Relaxed surfaces of SnFe7 (Im-3m)

Miller indices refer to the conventional cell with roughly a = 5.9 Å. A slab's termination, or an adsorbate's site, needn't be the most stable one. Unless it was free, the lattice is the bulk crystal's, which may come from another functional.

A (110) slab (21 Fe and 3 Sn atoms, net moment 56.9 μB), relaxed in r2SCAN with the first 8 atoms held:
24
Lattice="5.1067 0 0 -1.7022 4.8146 0 0 0 24.7039" pbc="T T F"
Sn 0 0 11.31
Fe 2.553 0 11.31
Fe -0.851 2.407 11.31
Fe 1.702 2.407 11.31
Fe 0.851 1.204 13.394
Fe 3.404 1.204 13.394
Fe 0 3.611 13.394
Fe 2.553 3.611 13.394
Sn 1.702 2.407 6.59
Fe 0 0 7.234
Fe 2.553 0 7.389
Fe -0.851 2.407 7.389
Fe 0.901 1.274 9.16
Fe 2.504 3.541 9.16
Fe 3.43 1.185 9.292
Fe -0.026 3.629 9.292
Fe 0 0 15.458
Fe 2.553 0 15.451
Fe -0.851 2.407 15.451
Sn 1.702 2.407 15.549
Fe 3.369 1.229 17.441
Fe 0.035 3.586 17.441
Fe 0.753 1.065 17.614
Fe 2.652 3.75 17.614

A (100) slab (28 Fe and 4 Sn atoms, net moment 76.4 μB), relaxed in r2SCAN with the first 16 atoms held:
32
Lattice="5.8967 0 0 0 5.8967 0 0 0 24.5992" pbc="T T F"
Fe 0 0 10.088
Fe 2.948 0 10.088
Fe 0 2.948 10.088
Sn 2.948 2.948 10.088
Fe 1.474 1.474 11.562
Fe 4.422 1.474 11.562
Fe 1.474 4.422 11.562
Fe 4.422 4.422 11.562
Sn 0 0 13.037
Fe 2.948 0 13.037
Fe 0 2.948 13.037
Fe 2.948 2.948 13.037
Fe 1.474 1.474 14.511
Fe 4.422 1.474 14.511
Fe 1.474 4.422 14.511
Fe 4.422 4.422 14.511
Sn 0 0 6.704
Fe 2.948 0 7.281
Fe 0 2.948 7.281
Fe 2.948 2.948 7.356
Fe 1.429 1.429 8.59
Fe 4.467 1.429 8.59
Fe 1.429 4.467 8.59
Fe 4.467 4.467 8.59
Fe 0 0 15.813
Fe 2.948 0 15.97
Fe 0 2.948 15.97
Sn 2.948 2.948 16.264
Fe 1.237 1.237 17.411
Fe 4.66 1.237 17.411
Fe 1.237 4.66 17.411
Fe 4.66 4.66 17.411

A (310) slab (42 Fe and 6 Sn atoms, net moment 115.4 μB), relaxed in r2SCAN with the first 16 atoms held:
48
Lattice="5.8967 0 0 -2.9483 9.3234 0 0 0 24.5358" pbc="T T F"
Fe 1.474 2.797 10.869
Fe 4.422 2.797 10.869
Fe 0 7.459 10.869
Sn 2.948 7.459 10.869
Fe 0 0.932 11.802
Fe 2.948 0.932 11.802
Fe -1.474 5.594 11.802
Fe 1.474 5.594 11.802
Sn 0 3.729 12.734
Fe 2.948 3.729 12.734
Fe -1.474 8.391 12.734
Fe 1.474 8.391 12.734
Fe 1.474 1.865 13.666
Fe 4.422 1.865 13.666
Fe 0 6.526 13.666
Fe 2.948 6.526 13.666
Sn 0.001 5.985 6.668
Fe 1.249 0.75 7.207
Fe 4.649 0.751 7.207
Fe 2.949 5.922 7.292
Fe 1.294 3.997 8.118
Fe 4.604 3.996 8.118
Fe 0.001 8.419 8.11
Fe 2.949 8.338 8.219
Sn 2.949 2.028 8.761
Fe 0.001 1.9 9.005
Fe -1.374 6.481 9.012
Fe 1.375 6.48 9.012
Fe 2.948 4.678 9.95
Fe 1.517 0.062 9.955
Fe 4.381 0.063 9.955
Fe 0 4.647 10.039
Fe 2.948 9.317 14.569
Fe 1.556 4.719 14.662
Fe 4.34 4.719 14.662
Sn 0 9.316 14.656
Fe 0 2.807 15.399
Fe 2.948 2.782 15.512
Fe -1.522 7.376 15.539
Fe 1.521 7.377 15.539
Fe 0 5.53 16.442
Fe 1.354 1.022 16.493
Fe 4.543 1.022 16.493
Sn 2.948 5.599 17.045
Fe 1.305 3.468 17.225
Fe 4.591 3.469 17.224
Fe 0 8.353 17.193
Fe 2.948 8.425 17.213

A (211) slab (35 Fe and 5 Sn atoms, net moment 95.5 μB), relaxed in r2SCAN with the first 16 atoms held:
40
Lattice="5.1067 0 0 0 8.3391 0 0 0 25.1129" pbc="T T F"
Sn 1.702 0 10.751
Fe 4.256 0 10.751
Fe 1.702 4.17 10.751
Fe 4.256 4.17 10.751
Fe 0 2.085 11.955
Fe 2.553 2.085 11.955
Fe 0 6.254 11.955
Fe 2.553 6.254 11.955
Fe 0.851 0 13.158
Fe 3.404 0 13.158
Fe 0.851 4.17 13.158
Sn 3.404 4.17 13.158
Fe 1.702 2.085 14.362
Fe 4.256 2.085 14.362
Fe 1.702 6.254 14.362
Fe 4.256 6.254 14.362
Fe 4.104 1.77 7.328
Fe 1.612 1.955 7.332
Fe 1.612 6.384 7.332
Fe 4.104 6.569 7.328
Sn 0.055 4.17 7.674
Fe 2.645 0 8.309
Fe 2.613 4.17 8.443
Fe 0.067 0 8.491
Fe 3.372 2.09 9.597
Fe 0.785 2.204 9.558
Fe 0.785 6.135 9.558
Fe 3.372 6.249 9.597
Fe 2.59 0 15.544
Fe 5.088 4.17 15.464
Sn 0.04 0 15.62
Fe 2.506 4.17 15.655
Fe 3.428 2.069 16.789
Fe 0.863 2.243 16.781
Fe 0.863 6.096 16.781
Fe 3.428 6.27 16.789
Fe 1.762 0 17.757
Fe 4.619 4.17 17.758
Fe 4.212 0 18.054
Sn 2.092 4.17 18.383

A (321) slab (49 Fe and 7 Sn atoms, net moment 134.1 μB), relaxed in r2SCAN with the first 20 atoms held:
56
Lattice="5.1067 0 0 -1.7022 12.7383 0 0 0 25.3117" pbc="T T F"
Sn 0 2.73 11.08
Fe 2.553 2.73 11.08
Fe -0.851 9.099 11.08
Fe 1.702 9.099 11.08
Fe 0.851 0.455 11.868
Fe 3.404 0.455 11.868
Fe 0 6.824 11.868
Fe 2.553 6.824 11.868
Fe 0.851 4.549 12.656
Fe 3.404 4.549 12.656
Sn 0 10.919 12.656
Fe 2.553 10.919 12.656
Fe 1.702 2.275 13.444
Fe 4.256 2.275 13.444
Fe 0.851 8.644 13.444
Fe 3.404 8.644 13.444
Fe 0 0 14.232
Fe 2.553 0 14.232
Fe -0.851 6.369 14.232
Sn 1.702 6.369 14.232
Fe 4.912 1.377 7.339
Sn 1.577 11.755 7.342
Fe 2.304 1.525 7.371
Fe 2.397 5.157 8.09
Fe -0.097 5.306 8.095
Fe -0.958 11.918 8.126
Fe 0.914 3.181 8.652
Fe 3.437 3.138 8.823
Fe 0.016 9.667 8.826
Fe 2.59 9.856 8.908
Sn 3.507 7.425 8.951
Fe 4.165 0.806 9.5
Fe 1.653 0.928 9.567
Fe 0.951 7.24 9.604
Fe 0.918 11.428 10.212
Fe 4.174 5.097 10.32
Fe 1.656 4.985 10.351
Fe 3.453 11.419 10.4
Fe 1.686 10.471 14.915
Fe 0.014 4.088 15.009
Fe 2.571 4.07 15.016
Fe -0.892 10.427 15.104
Fe 0.884 1.779 15.761
Fe 0.023 8.18 15.808
Fe 2.579 8.333 15.839
Sn 3.444 1.769 15.852
Fe 3.396 5.907 16.471
Fe 2.573 12.093 16.573
Fe 0.024 12.248 16.599
Fe 0.788 5.805 16.692
Fe 1.222 10.021 17.172
Fe 1.74 3.507 17.282
Fe 4.334 3.742 17.357
Sn -1.304 9.897 17.794
Fe 0.043 1.38 17.943
Fe 2.497 1.267 18.233
